Relaxed point defects in Ag2Mo2O7 (P21/c)

Each is one defect in a periodic cell, named by the atoms that it adds and removes. Nearby atoms may have rearranged, and its site needn't be the most stable one. Unless it was free, the lattice is the bulk crystal's, which may come from another functional.

Mo in place of one O atom (Ag24Mo25O83, charge +7, atomic moments summing to 0.9 μB), loosely relaxed in r2SCAN:
132
Lattice="-8.8825 0 7.4154 -9.4169 0 -7.3644 0 -13.1524 0" pbc="T T T"
Ag -9.837 -5.164 -6.794
Mo -9.815 -1.539 -6.641
O -8.891 -12.57 -6.241
O -9.978 -8.823 -5.808
O -7.705 -4.907 -5.626
Ag -10.391 -11.174 -5.285
O -11.167 -6.304 -5.181
Mo -7.031 -6.425 -5.091
Ag -7.694 -9.75 -5.023
O -9.967 -1.73 -4.928
Mo -10.484 -7.866 -4.427
O -7.11 -0.889 -4.392
O -6.092 -8.353 -4.158
O -8.61 -7.176 -4.236
O -12.074 -8.529 -4.084
Ag -8.141 -3.113 -3.943
Ag -13.538 -10.094 -3.321
O -9.581 -9.629 -3.304
O -11.945 -3.418 -3.308
O -5.865 -3.448 -3.334
O -12.858 -5.965 -3.192
O -9.525 -4.788 -3.132
O -6.929 -5.951 -2.993
Ag -11.242 -1.25 -3.009
Ag -5.188 -1.294 -2.983
O -14.515 -12.256 -2.873
Mo -5.115 -4.939 -2.84
Mo -11.261 -4.892 -2.688
O -5.625 -11.882 -2.57
O -11.355 -11.638 -2.625
O -8.477 -12.075 -2.47
O -10.368 -7.098 -2.479
O -4.201 -7.134 -2.473
Mo -14.497 -6.597 -2.242
Mo -9.843 -10.889 -2.139
Mo -8.488 -6.588 -2.125
O -9.126 -1.886 -2.033
O -15.025 -1.669 -1.999
O -3.119 -1.258 -1.855
O -13.777 -8.111 -1.713
O -7.923 -8.131 -1.549
Mo -14.551 -0.108 -1.478
Mo -2.24 -12.976 -1.447
Mo -8.544 -0.5 -1.256
O -5.246 -4.95 -1.108
O -12.569 -0.257 -1.099
O -11.314 -4.763 -0.975
O -6.588 -0.528 -0.967
Mo -5.618 -11.952 -0.853
Ag -5.638 -8.004 -0.76
O -14.445 -5.62 -0.826
O -8.503 -5.601 -0.716
O -2.348 -5.616 -0.736
O -16.058 -12.593 -0.644
O -9.979 -12.537 -0.56
O -10.793 -10.191 -0.599
Ag -11.669 -7.806 -0.565
O -3.785 -11.938 -0.536
O -1.233 -11.182 -0.513
O -13.508 -11.019 -0.477
Mo -11.953 -11.74 -0.368
O -6.515 -10.579 -0.354
Ag -3.382 -3.548 -0.265
O -16.983 -10.012 -0.191
Ag -15.662 -3.645 -0.115
Ag -2.734 -9.541 0.035
O -1.109 -2.953 0.035
Ag -14.769 -9.242 0.131
Ag -8.573 -9.533 0.244
Ag -9.473 -3.597 0.222
O -13.302 -3.219 0.291
O -7.117 -3.13 0.317
O -16.896 -1.756 0.552
O -4.593 -1.847 0.629
O -3.808 -7.67 0.74
Ag -6.62 -5.424 0.713
O -10.922 -1.604 0.655
O -8.331 -0.777 0.719
O -14.309 -0.629 0.671
O -2.181 -0.405 0.658
O -9.848 -7.564 0.878
O -15.986 -7.404 0.878
Ag -12.686 -5.443 0.87
Mo -12.725 -1.751 0.947
Mo -6.351 -1.698 0.921
O -5.578 -12.721 1.197
O -11.761 -12.317 1.349
O -13.002 -8.239 1.337
O -6.893 -8.219 1.27
Mo -15.991 -0.013 1.543
Mo -3.726 -13.048 1.629
O -4.289 -5.05 1.554
Mo -9.833 -0.046 1.627
O -10.451 -5.016 1.77
O -15.32 -11.613 1.979
O -9.19 -11.632 2.021
Mo -3.758 -6.581 2.101
O -3.243 -11.468 2.183
Mo -9.828 -6.552 2.297
O -7.967 -6.06 2.607
O -14.101 -5.971 2.649
O -6.557 -1.719 2.644
O -12.736 -1.939 2.653
Ag -6.966 -11.878 2.986
Mo -7.077 -8.21 3.015
O -5.23 -7.192 3.037
O -3.663 -0.875 3.033
Ag -13.171 -11.793 3.095
Mo -13.201 -8.186 3.096
O -9.862 -0.907 3.101
O -8.84 -8.433 3.245
O -11.377 -7.192 3.184
O -6.354 -9.7 3.533
Ag -4.733 -3.086 3.499
O -12.529 -9.681 3.671
Ag -10.87 -3.024 3.805
Ag -10.186 -10.067 3.895
O -8.568 -3.473 3.89
O -6.061 -4.799 4.163
O -12.224 -4.732 4.321
O -9.659 -5.976 4.391
Mo -7.846 -4.964 4.413
O -11.182 -12.064 4.504
Ag -7.939 -1.339 4.531
O -8.265 -11.371 4.862
O -6.882 -7.163 4.868
Mo -11.225 -6.617 5.265
O -10.552 -8.125 5.861
O -7.944 -4.931 6.166
O -9.347 -0.412 6.194
Mo -8.344 -11.456 6.581
Ag -8.39 -7.78 6.743

Mo in place of one O atom (Ag24Mo25O83, charge -1, atomic moments summing to 2.8 μB), loosely relaxed in r2SCAN:
132
Lattice="-8.8825 0 7.4154 -9.4169 0 -7.3644 0 -13.1524 0" pbc="T T T"
Ag -9.846 -5.346 -6.768
Mo -9.857 -1.628 -6.507
O -10.243 -8.174 -6.281
O -8.964 -12.607 -6.137
O -7.534 -4.995 -5.818
Mo -6.978 -6.527 -5.24
O -11.244 -5.978 -4.92
O -9.988 -1.596 -4.763
Mo -10.351 -8.152 -4.539
O -8.567 -7.147 -4.413
O -7.12 -0.948 -4.38
Ag -10.374 -11.924 -4.185
O -6.034 -8.515 -4.206
O -12.114 -8.356 -4.236
O -9.646 -9.653 -4.019
Ag -8.137 -2.934 -3.731
O -5.782 -3.496 -3.556
O -11.839 -3.435 -3.576
Ag -7.385 -10.194 -3.454
Ag -13.454 -10.153 -3.401
O -9.354 -4.757 -3.22
O -6.85 -5.994 -3.132
O -12.932 -5.92 -3.093
Mo -5.087 -4.974 -2.973
Mo -11.163 -4.914 -2.987
Ag -5.268 -1.265 -2.856
O -14.588 -12.257 -2.822
O -8.469 -12.208 -2.767
Ag -11.334 -1.207 -2.844
O -10.296 -7.088 -2.626
O -4.222 -7.183 -2.477
O -5.546 -11.511 -2.393
O -11.641 -11.211 -2.354
Mo -8.463 -6.588 -2.274
Mo -14.53 -6.582 -2.226
O -15.178 -1.596 -1.859
O -2.992 -1.625 -1.935
O -7.872 -8.171 -1.8
O -9.115 -1.572 -1.82
O -13.903 -8.104 -1.679
Ag -11.595 -8.657 -1.386
Mo -2.356 -0.09 -1.368
Mo -14.51 -0.036 -1.37
O -11.276 -4.777 -1.257
Mo -8.488 -0.016 -1.308
O -5.237 -4.867 -1.235
O -12.723 -0.583 -1.075
O -6.627 -0.525 -1.036
O -2.317 -5.616 -0.886
Ag -9.175 -9.787 -0.815
O -8.434 -5.703 -0.79
O -14.504 -5.566 -0.811
Ag -5.644 -7.804 -0.699
Mo -5.702 -11.502 -0.642
Mo -11.837 -11.373 -0.553
O -16.136 -12.589 -0.479
O -3.928 -12.574 -0.515
O -10.042 -12.427 -0.519
O -1.375 -11.369 -0.421
O -13.684 -11.342 -0.425
O -7.457 -11.241 -0.439
Ag -15.588 -3.505 -0.251
O -4.944 -10.015 -0.157
Ag -3.462 -3.517 -0.179
O -17.218 -10.048 -0.116
Ag -9.566 -3.551 -0.1
Ag -14.872 -9.581 0.178
Ag -2.663 -9.586 0.224
O -13.204 -3.076 0.307
O -7.331 -3.054 0.389
O -1.165 -3.129 0.361
Ag -12.614 -5.373 0.644
O -4.831 -1.784 0.611
Ag -6.579 -5.292 0.713
O -16.975 -1.865 0.659
O -10.783 -1.668 0.701
O -2.239 -0.619 0.713
O -15.835 -7.544 0.769
O -3.699 -7.466 0.758
O -14.424 -0.642 0.77
O -8.267 -0.387 0.776
Mo -12.612 -1.558 0.901
Mo -6.606 -1.54 0.874
O -10.065 -8.094 1.007
O -12.801 -8.371 1.105
O -11.918 -12.583 1.245
O -5.624 -12.51 1.248
Mo -11.152 -9.7 1.234
O -6.917 -8.194 1.169
O -10.401 -5.273 1.449
Mo -16.004 -13.114 1.601
Mo -3.808 -13.082 1.57
Mo -10.031 -13.03 1.596
O -4.317 -4.933 1.622
O -9.891 -11.126 1.908
O -15.403 -11.581 2.15
O -3.13 -11.575 2.122
Mo -3.668 -6.459 2.165
Mo -9.784 -6.681 2.269
O -13.992 -6.141 2.53
O -7.901 -6.079 2.545
O -12.731 -1.684 2.643
O -6.688 -1.534 2.622
O -12.258 -9.877 2.944
Mo -13.198 -8.181 2.894
Mo -6.999 -8.195 2.901
O -3.806 -0.944 2.978
Ag -7.09 -11.913 3.07
O -5.229 -7.124 3.052
O -9.783 -0.679 3.102
Ag -13.188 -12.008 3.182
O -11.399 -7.315 3.167
O -8.73 -8.466 3.286
O -6.234 -9.685 3.405
Ag -4.818 -2.953 3.554
Ag -10.895 -2.936 3.675
O -8.648 -3.489 3.807
Ag -10.124 -10.115 4.217
O -9.685 -6.041 4.228
O -12.205 -4.803 4.162
O -6.112 -4.697 4.157
Mo -7.889 -4.967 4.339
Ag -7.975 -1.271 4.556
O -11.277 -12.21 4.663
O -6.927 -7.113 4.834
O -8.341 -11.558 4.996
Mo -11.276 -6.699 5.176
O -10.613 -8.215 5.755
O -8.066 -4.954 6.085
O -9.405 -0.607 6.365
Ag -8.325 -7.815 6.6
Mo -8.476 -11.564 6.752

Mo in place of one O atom (Ag24Mo25O83, charge -3, atomic moments summing to 0.9 μB), loosely relaxed in r2SCAN:
132
Lattice="-8.8825 0 7.4154 -9.4169 0 -7.3644 0 -13.1524 0" pbc="T T T"
Mo -9.849 -1.653 -6.846
Ag -9.906 -5.259 -6.522
O -8.957 -12.697 -6.392
O -10.157 -8.484 -6.005
O -7.698 -4.961 -5.557
O -9.986 -1.774 -5.101
Mo -7.044 -6.501 -4.99
O -11.232 -6.214 -4.795
O -7.127 -1.052 -4.633
Mo -10.383 -8.176 -4.318
Ag -9.452 -12.551 -4.193
O -12.241 -8.411 -4.112
O -6.013 -8.4 -4.148
O -8.564 -7.234 -4.147
Ag -8.164 -3.05 -3.943
Ag -7.363 -10.279 -3.77
O -11.894 -3.6 -3.65
Ag -13.403 -10.152 -3.587
O -9.674 -9.685 -3.442
O -9.431 -4.802 -3.166
O -5.849 -3.425 -3.247
Ag -13.96 -2.921 -3.174
Ag -11.361 -1.282 -3.086
Ag -5.225 -1.144 -3.135
O -14.426 -12.025 -3.006
O -12.997 -6.022 -2.971
O -6.86 -6.018 -2.923
Mo -11.204 -5.028 -2.9
Mo -5.142 -4.948 -2.793
O -5.614 -11.644 -2.685
O -4.183 -7.17 -2.459
O -10.41 -7.079 -2.392
O -11.528 -11.212 -2.215
O -9.156 -1.671 -2.166
O -2.983 -1.537 -2.166
Mo -14.571 -6.672 -2.146
Mo -9.475 -11.061 -2.03
Mo -8.54 -6.55 -2.046
O -15 -1.408 -2.043
O -14.006 -8.224 -1.609
Mo -2.332 -0.009 -1.631
Mo -14.344 -12.892 -1.506
Mo -8.541 -0.16 -1.491
O -7.987 -8.145 -1.442
O -11.351 -4.764 -1.186
O -6.593 -0.569 -1.194
O -12.552 -0.541 -1.096
O -7.625 -11.178 -1.013
O -5.249 -4.997 -1.04
Mo -5.794 -11.574 -0.911
O -3.891 -12.49 -0.79
Ag -11.675 -8.152 -0.81
O -16.144 -12.582 -0.692
O -1.348 -11.355 -0.655
Ag -5.744 -7.821 -0.715
O -14.563 -5.714 -0.695
O -8.439 -5.514 -0.656
O -10.002 -12.351 -0.567
O -2.367 -5.686 -0.645
Mo -12.095 -11.674 -0.544
O -5.097 -10.055 -0.434
O -13.878 -11.249 -0.276
O -17.222 -10.026 -0.248
Ag -9.471 -3.51 -0.178
Ag -15.576 -3.624 -0.111
O -1.15 -3.126 -0.065
Ag -3.456 -3.638 0.004
Ag -2.692 -9.652 0.103
O -13.27 -3.191 0.08
O -11.453 -10.14 0.231
Ag -9.137 -9.389 0.233
O -7.165 -3.099 0.266
Ag -14.936 -9.434 0.378
O -16.949 -1.887 0.356
O -10.796 -1.833 0.507
O -4.686 -1.787 0.451
O -8.351 -0.591 0.499
O -2.189 -0.565 0.482
O -14.357 -0.666 0.604
Ag -12.649 -5.458 0.713
Mo -12.599 -1.716 0.704
Mo -6.454 -1.559 0.651
O -3.788 -7.682 0.799
O -9.914 -7.268 0.896
Ag -6.532 -5.322 0.876
O -5.612 -12.508 0.971
O -15.958 -7.485 0.977
Mo -3.735 -12.977 1.323
O -11.751 -12.72 1.268
O -7.024 -8.135 1.266
O -13.016 -7.94 1.284
Mo -15.971 -0.052 1.338
Mo -9.88 -13.15 1.511
O -4.201 -5.136 1.74
O -3.163 -11.42 1.802
O -10.469 -4.785 1.865
O -15.429 -11.665 1.958
O -9.241 -11.608 2.016
Mo -3.699 -6.73 2.249
Mo -9.84 -6.342 2.346
O -12.762 -1.861 2.436
O -6.661 -1.389 2.377
O -14.09 -5.936 2.72
O -7.992 -5.911 2.659
O -3.682 -0.753 2.776
Ag -6.965 -12.025 2.945
Ag -13.129 -11.831 2.92
O -9.739 -0.996 2.907
Mo -7.136 -8.187 3.006
Mo -13.139 -8.104 3.021
O -5.316 -7.223 3.126
O -8.923 -8.32 3.233
O -11.384 -7.056 3.201
O -6.482 -9.722 3.441
O -12.408 -9.636 3.403
Ag -10.887 -3.01 3.639
Ag -10.138 -10.137 3.788
O -8.554 -3.422 4.112
O -11.186 -12.185 4.346
O -6.09 -4.749 4.307
O -12.236 -4.744 4.401
O -9.683 -5.915 4.463
Ag -7.718 -1.271 4.519
Mo -7.859 -4.944 4.574
O -8.313 -11.454 4.804
O -7.017 -7.142 4.886
Mo -11.255 -6.623 5.311
O -10.59 -8.159 5.813
O -9.388 -0.574 6.098
O -7.979 -5.002 6.325
Mo -8.434 -11.539 6.545
Ag -8.4 -7.746 6.832

Mo in place of one Ag atom (Ag23Mo25O84, charge +5), loosely relaxed in r2SCAN:
132
Lattice="-8.8825 0 7.4154 -9.4169 0 -7.3644 0 -13.1524 0" pbc="T T T"
Ag -9.81 -5.325 -6.741
Mo -9.861 -1.619 -6.56
O -8.925 -12.572 -6.173
O -10.202 -8.284 -6.097
O -7.69 -4.974 -5.697
Mo -7.034 -6.471 -5.12
O -11.21 -5.994 -4.822
O -10.017 -1.552 -4.821
Ag -10.389 -11.889 -4.369
Mo -10.326 -8.207 -4.369
O -7.035 -0.924 -4.432
O -6.028 -8.419 -4.167
O -8.592 -7.154 -4.176
O -12.114 -8.336 -4.112
O -9.649 -9.688 -3.781
Ag -8.091 -2.894 -3.849
O -11.857 -3.461 -3.692
Ag -7.361 -10.234 -3.583
Ag -13.463 -10.1 -3.343
O -9.412 -4.652 -3.338
O -5.777 -3.422 -3.343
Mo -11.144 -4.901 -3.131
O -6.91 -5.924 -3.026
Ag -11.415 -1.201 -3
Ag -5.136 -1.193 -3.046
O -14.558 -12.279 -2.87
O -8.552 -12.335 -2.906
O -12.923 -5.88 -2.939
Mo -5.069 -4.932 -2.898
O -4.103 -7.136 -2.604
O -5.595 -11.622 -2.519
O -11.714 -11.457 -2.444
O -10.299 -6.989 -2.445
Mo -14.553 -6.557 -2.164
Mo -8.464 -6.535 -2.167
O -15.158 -1.634 -1.95
O -2.991 -1.609 -2.029
O -9.214 -1.683 -1.905
O -13.965 -8.112 -1.636
O -7.831 -7.963 -1.45
Mo -8.547 -0.125 -1.464
Mo -14.536 -0.086 -1.439
Mo -2.362 -0.099 -1.434
O -10.979 -4.431 -1.212
O -5.242 -5.027 -1.149
O -6.738 -0.661 -1.142
O -12.672 -0.609 -1.113
Mo -5.768 -11.615 -0.782
O -2.267 -5.698 -0.777
O -8.589 -5.318 -0.847
Mo -11.831 -11.543 -0.709
Ag -5.517 -7.866 -0.708
Ag -11.716 -7.825 -0.715
O -14.622 -5.607 -0.726
O -4 -12.669 -0.57
O -10.09 -12.573 -0.554
O -7.534 -11.366 -0.557
O -16.091 -12.614 -0.537
O -1.368 -11.32 -0.458
O -13.608 -11.409 -0.43
O -17.158 -10.056 -0.181
O -5.036 -10.14 -0.247
Ag -15.667 -3.522 -0.197
O -11.138 -10.06 -0.126
Ag -3.395 -3.638 -0.12
Mo -9.753 -3.776 0.042
Ag -8.794 -9.588 0.12
Ag -2.644 -9.562 0.126
Ag -14.853 -9.561 0.218
O -13.309 -3.192 0.209
O -8.032 -3.076 0.323
O -1.169 -3.123 0.333
O -5.168 -2.29 0.339
O -10.734 -2.312 0.451
O -16.97 -1.839 0.642
O -9.746 -7.451 0.698
Ag -12.789 -5.45 0.74
Ag -6.526 -5.334 0.7
Mo -6.726 -1.659 0.748
O -14.384 -0.73 0.72
O -2.267 -0.588 0.661
O -8.37 -0.47 0.686
O -3.657 -7.559 0.79
Mo -12.729 -1.664 0.755
O -15.941 -7.497 0.906
O -5.744 -12.828 1.107
O -11.746 -12.746 1.199
O -13.055 -8.029 1.208
O -6.863 -8.352 1.263
O -10.101 -4.801 1.416
Mo -3.837 -13.057 1.485
Mo -16.005 -13.095 1.553
Mo -9.883 -12.905 1.572
O -4.255 -5.061 1.692
O -15.293 -11.592 2.051
O -3.297 -11.551 2.124
O -9.332 -11.359 2.115
Mo -3.631 -6.589 2.217
Mo -9.6 -6.818 2.292
O -7.889 -5.998 2.465
O -12.602 -1.852 2.465
O -6.737 -1.718 2.462
O -14.097 -5.952 2.647
O -3.902 -1.041 2.789
O -11.309 -7.022 2.942
O -9.857 -0.825 2.924
Ag -13.062 -11.85 3.013
Ag -7.013 -11.949 3.039
Mo -6.915 -8.197 2.984
Mo -13.171 -8.139 2.962
O -8.86 -8.343 3.113
O -5.206 -7.23 3.088
O -12.367 -9.618 3.374
Ag -4.832 -3.011 3.508
O -6.358 -9.706 3.577
Ag -10.834 -2.947 3.67
O -8.533 -3.406 3.818
Ag -10.164 -10.115 4.143
O -6.053 -4.755 4.164
O -9.624 -5.879 4.257
O -12.176 -4.712 4.291
Mo -7.846 -4.888 4.403
Ag -8.009 -1.209 4.487
O -11.272 -12.205 4.604
O -6.981 -7.082 4.812
O -8.342 -11.574 4.955
Mo -11.17 -6.572 5.154
O -10.502 -8.131 5.59
O -7.987 -4.801 6.135
O -9.418 -0.587 6.337
Mo -8.481 -11.545 6.703
Ag -8.333 -7.831 6.712

Mo in place of one Ag atom (Ag23Mo25O84, charge +4, atomic moments summing to 0.9 μB), loosely relaxed in r2SCAN:
132
Lattice="-8.8825 0 7.4154 -9.4169 0 -7.3644 0 -13.1524 0" pbc="T T T"
Ag -9.824 -5.327 -6.755
Mo -9.849 -1.609 -6.559
O -8.907 -12.589 -6.186
O -10.221 -8.287 -6.113
O -7.704 -4.987 -5.696
Mo -7.038 -6.482 -5.118
O -11.214 -6.004 -4.833
O -10.005 -1.559 -4.817
Ag -10.366 -11.908 -4.371
Mo -10.335 -8.216 -4.382
O -7.045 -0.938 -4.438
O -6.022 -8.411 -4.174
O -8.6 -7.174 -4.186
O -12.122 -8.339 -4.119
Ag -8.097 -2.907 -3.853
O -9.659 -9.702 -3.801
O -11.846 -3.462 -3.706
Ag -7.367 -10.239 -3.584
Ag -13.502 -10.09 -3.326
O -9.408 -4.668 -3.338
O -5.805 -3.428 -3.319
Mo -11.143 -4.915 -3.165
O -6.914 -5.947 -3.028
Ag -11.405 -1.202 -2.989
Ag -5.149 -1.197 -3.031
O -8.558 -12.392 -2.884
O -12.915 -5.879 -2.937
Mo -5.086 -4.939 -2.889
O -14.542 -12.283 -2.848
O -4.108 -7.137 -2.606
O -5.6 -11.624 -2.515
O -10.312 -6.998 -2.452
O -11.709 -11.501 -2.444
Mo -14.557 -6.58 -2.169
Mo -8.471 -6.561 -2.163
O -15.159 -1.651 -1.962
O -2.98 -1.594 -2.024
O -9.222 -1.749 -1.823
O -13.946 -8.127 -1.643
O -7.838 -8.01 -1.478
Mo -8.549 -0.164 -1.434
Mo -14.534 -0.114 -1.425
Mo -2.35 -0.079 -1.436
O -10.968 -4.397 -1.227
O -5.259 -5.046 -1.142
O -6.731 -0.669 -1.132
O -12.673 -0.63 -1.099
Mo -5.772 -11.615 -0.778
O -2.266 -5.699 -0.803
O -8.583 -5.374 -0.829
Mo -11.832 -11.553 -0.705
Ag -5.526 -7.856 -0.728
Ag -11.715 -7.832 -0.728
O -14.615 -5.623 -0.73
O -3.987 -12.652 -0.568
O -7.54 -11.379 -0.557
O -16.094 -12.62 -0.55
O -10.08 -12.59 -0.544
O -1.366 -11.321 -0.452
O -13.602 -11.396 -0.433
O -17.154 -10.057 -0.161
O -11.131 -10.064 -0.153
O -5.042 -10.137 -0.247
Ag -15.669 -3.539 -0.195
Ag -3.384 -3.642 -0.135
Mo -9.708 -3.721 -0.044
Ag -2.655 -9.557 0.112
Ag -14.849 -9.566 0.233
Ag -8.779 -9.602 0.188
O -13.342 -3.211 0.255
O -1.166 -3.109 0.324
O -7.987 -3.05 0.327
O -5.148 -2.292 0.348
O -10.797 -2.266 0.509
O -16.966 -1.853 0.633
O -9.799 -7.496 0.717
Ag -12.791 -5.457 0.732
Ag -6.52 -5.34 0.727
O -14.379 -0.711 0.693
O -2.253 -0.57 0.667
O -8.352 -0.462 0.708
O -3.673 -7.551 0.785
Mo -12.653 -1.713 0.76
Mo -6.704 -1.654 0.769
O -15.938 -7.506 0.904
O -5.727 -12.815 1.111
O -11.735 -12.709 1.205
O -6.862 -8.298 1.233
O -13.048 -8.034 1.2
O -10.033 -4.852 1.401
Mo -15.96 -13.115 1.541
Mo -3.82 -13.036 1.487
Mo -9.884 -12.908 1.581
O -4.241 -5.045 1.698
O -15.292 -11.595 2.058
O -3.287 -11.528 2.129
O -9.319 -11.365 2.123
Mo -9.679 -6.618 2.191
Mo -3.663 -6.595 2.221
O -7.857 -5.996 2.49
O -12.67 -1.787 2.488
O -6.707 -1.713 2.485
O -14.103 -5.945 2.642
O -3.884 -1.022 2.792
O -11.339 -6.99 2.947
O -9.862 -0.825 2.939
Ag -13.063 -11.86 3.018
Mo -7.017 -8.162 2.956
Mo -13.158 -8.141 2.955
Ag -6.991 -11.925 3.073
O -8.877 -8.253 3.078
O -5.225 -7.204 3.091
O -12.365 -9.623 3.366
Ag -4.811 -3.016 3.498
O -6.425 -9.662 3.565
Ag -10.851 -2.942 3.661
O -8.532 -3.408 3.829
Ag -10.126 -10.068 4.1
O -9.63 -5.878 4.241
O -6.049 -4.742 4.177
O -12.198 -4.7 4.295
Mo -7.839 -4.895 4.397
Ag -8.002 -1.212 4.484
O -11.257 -12.188 4.601
O -6.971 -7.082 4.836
O -8.34 -11.566 4.967
Mo -11.166 -6.587 5.132
O -10.505 -8.142 5.587
O -7.993 -4.828 6.133
O -9.41 -0.584 6.332
Mo -8.475 -11.546 6.716
Ag -8.334 -7.833 6.702
